Relaxed surfaces of Zr2ZnN (P63/mmc)

Miller indices refer to the conventional cell with roughly a = 3.3 Å, c = 14.1 Å. A slab's termination, or an adsorbate's site, needn't be the most stable one. Unless it was free, the lattice is the bulk crystal's, which may come from another functional.

A (10-10) slab (6 N, 6 Zn and 12 Zr atoms), relaxed in r2SCAN:
24
Lattice="3.2816 0 0 0 13.9731 0 0 0 24.4732" pbc="T T F"
Zr 0 8.248 8.663
Zr 0 12.712 8.663
Zn 1.641 10.48 9.199
N 1.641 0.093 9.329
N 1.641 6.894 9.329
Zr 0 1.233 10.363
Zr 0 5.753 10.363
Zn 0 10.48 11.152
Zn 1.641 3.493 11.285
Zr 1.641 8.2 11.279
Zr 1.641 12.76 11.279
N 0 0 12.237
N 0 6.987 12.237
Zr 1.641 1.213 13.194
Zr 1.641 5.773 13.194
Zn 1.641 10.48 13.188
Zn 0 3.493 13.321
Zr 0 8.22 14.11
Zr 0 12.74 14.11
N 1.641 7.079 15.145
N 1.641 13.88 15.145
Zn 1.641 3.493 15.275
Zr 0 1.261 15.81
Zr 0 5.726 15.81

A (0001) slab with H added as an adsorbate (1 H, 8 N, 8 Zn and 16 Zr atoms), relaxed in r2SCAN with the first 16 atoms held:
33
Lattice="6.5633 0 0 -3.2816 5.6839 0 0 0 26.7157" pbc="T T F"
Zn 1.641 0.947 6.339
Zn 4.922 0.947 6.339
Zn 0 3.789 6.339
Zn 3.282 3.789 6.339
Zr 0 1.895 8.473
Zr 3.282 1.895 8.473
Zr -1.641 4.737 8.473
Zr 1.641 4.737 8.473
N 0 0 9.743
N 3.282 0 9.743
N -1.641 2.842 9.743
N 1.641 2.842 9.743
Zr 1.641 0.947 10.979
Zr 4.922 0.947 10.979
Zr 0 3.789 10.979
Zr 3.282 3.789 10.979
Zn -0.017 1.905 13.231
Zn 3.299 1.905 13.231
Zn -1.641 4.717 13.231
Zn 1.641 4.737 13.228
Zr 1.641 0.947 15.467
Zr 4.922 0.95 15.493
Zr -0.002 3.788 15.493
Zr 3.284 3.788 15.493
N 0.008 0.005 16.697
N 3.273 0.005 16.697
N -1.641 2.842 16.688
N 1.641 2.832 16.697
Zr 0.003 1.893 17.952
Zr 3.279 1.893 17.952
Zr -1.641 4.74 17.952
Zr 1.641 4.737 17.951
H 1.641 0.947 18.915

A (0001) slab with H added as an adsorbate (1 H, 8 N, 8 Zn and 16 Zr atoms), relaxed in r2SCAN with the first 16 atoms held:
33
Lattice="6.5633 0 0 -3.2816 5.6839 0 0 0 26.7157" pbc="T T F"
Zn 1.641 0.947 6.339
Zn 4.922 0.947 6.339
Zn 0 3.789 6.339
Zn 3.282 3.789 6.339
Zr 0 1.895 8.473
Zr 3.282 1.895 8.473
Zr -1.641 4.737 8.473
Zr 1.641 4.737 8.473
N 0 0 9.743
N 3.282 0 9.743
N -1.641 2.842 9.743
N 1.641 2.842 9.743
Zr 1.641 0.947 10.979
Zr 4.922 0.947 10.979
Zr 0 3.789 10.979
Zr 3.282 3.789 10.979
Zn 0 1.913 13.234
Zn 3.282 1.895 13.223
Zn -1.625 4.727 13.234
Zn 1.625 4.727 13.234
Zr 1.647 0.951 15.487
Zr 4.916 0.951 15.487
Zr 0 3.789 15.5
Zr 3.282 3.782 15.487
N 0 0 16.643
N -1.631 2.847 16.707
N 1.631 2.847 16.707
N 0 5.673 16.707
Zr 3.282 1.895 17.947
Zr 0 1.864 17.976
Zr -1.668 4.752 17.976
Zr 1.668 4.752 17.976
H 0 0 19.118
